Relaxed structures: Fm-3m NaCl(100) on P4mm BaTiO3(100)

1 cell of NaCl(100) on 1 of BaTiO3(100), with [01-1] along [010]; the film is strained by +2.9% and +1.3% in the plane and −0.6% along its normal. The learned potential PET-MAD placed the film on the substrate, for up to three pairs of terminations. DFT then relaxed up to 6 Å on each side of the interface, with the rest of the substrate held and the rest of the film rigid, and the same atoms of each slab alone.

The interface (5 Ba, 7 Cl, 7 Na, 15 O and 5 Ti atoms), relaxed in r2SCAN+rVV10:
39
Lattice="3.9762 0 0 0 4.0379 0 0 0 50.4" pbc="T T F"
O 1.981 1.968 6.821
Ba 0.01 0.02 6.866
O 3.968 1.98 8.731
Ti 2.004 2.074 8.713
O 1.986 3.969 8.723
Ba 0.004 0.014 10.771
O 1.986 1.972 10.761
O 0 1.974 12.731
Ti 1.988 2.087 12.731
O 1.988 3.953 12.731
Ba 0 0.013 14.719
O 1.988 1.974 14.719
O 0 1.974 16.707
Ti 1.988 2.087 16.707
O 1.988 3.953 16.707
Ba 0 0.013 18.695
O 1.988 1.974 18.695
O 0.039 1.972 20.681
Ti 1.93 2.096 20.674
O 2.001 3.944 20.681
Ba 3.954 0.013 22.707
O 2.013 1.965 22.67
Ti 1.905 2.106 24.598
O 0.07 1.951 24.659
O 2.014 3.914 24.661
Na 0.019 3.997 26.555
Cl 2.048 1.923 27.089
Cl 0.031 3.971 29.696
Na 2.016 1.955 29.798
Cl 2.016 1.954 32.508
Na 0.028 3.973 32.508
Na 2.016 1.954 35.266
Cl 0.028 3.973 35.266
Cl 2.016 1.954 38.025
Na 0.028 3.973 38.025
Na 2.028 1.959 40.804
Cl 0.029 3.971 40.773
Na 0.032 3.971 43.492
Cl 2.018 1.95 43.594

The strained slab of Fm-3m NaCl(100) alone (7 Cl and 7 Na atoms), relaxed in r2SCAN+rVV10:
14
Lattice="3.9762 0 0 0 4.0379 0 0 0 30.24" pbc="T T F"
Cl 2.015 1.955 6.795
Na 0.027 3.975 6.898
Na 2.013 1.956 9.577
Cl 0.025 3.975 9.611
Cl 2.014 1.959 12.358
Na 0.026 3.978 12.358
Na 2.014 1.959 15.117
Cl 0.026 3.978 15.117
Cl 2.014 1.959 17.876
Na 0.026 3.978 17.876
Cl 0.027 3.976 20.623
Na 2.026 1.963 20.654
Na 0.029 3.976 23.343
Cl 2.016 1.955 23.445

The interface (5 Ba, 7 Cl, 7 Na, 15 O and 5 Ti atoms), relaxed in r2SCAN+rVV10:
39
Lattice="3.9762 0 0 0 4.0379 0 0 0 50.4" pbc="T T F"
O 0.096 1.929 6.503
O 2.035 3.887 6.525
Ti 1.912 2.096 6.636
Ba 3.957 0.009 8.436
O 2.011 1.966 8.516
O 0.048 1.962 10.503
Ti 1.919 2.101 10.521
O 2.007 3.935 10.506
Ba 0 0.013 12.489
O 1.988 1.974 12.489
O 0 1.974 14.477
Ti 1.988 2.087 14.477
O 1.988 3.953 14.477
Ba 0 0.013 16.465
O 1.988 1.974 16.465
O 0 1.974 18.453
Ti 1.988 2.087 18.453
O 1.988 3.953 18.453
Ba 0.002 0.011 20.415
O 1.987 1.975 20.434
O 3.972 1.987 22.44
O 1.987 3.97 22.442
Ti 1.997 2.073 22.469
Ba 0.002 0.009 24.29
O 1.987 1.981 24.399
Na 1.989 2 27.078
Cl 0.001 4.017 27.364
Cl 1.99 2.001 30.01
Na 0.002 4.019 30.081
Na 1.99 2.002 32.811
Cl 0.001 4.021 32.811
Cl 1.99 2.002 35.57
Na 0.001 4.021 35.57
Na 1.99 2.002 38.329
Cl 0.001 4.021 38.329
Cl 1.99 2 41.076
Na 0.013 4.025 41.107
Na 1.993 2 43.796
Cl 0.004 4.017 43.898
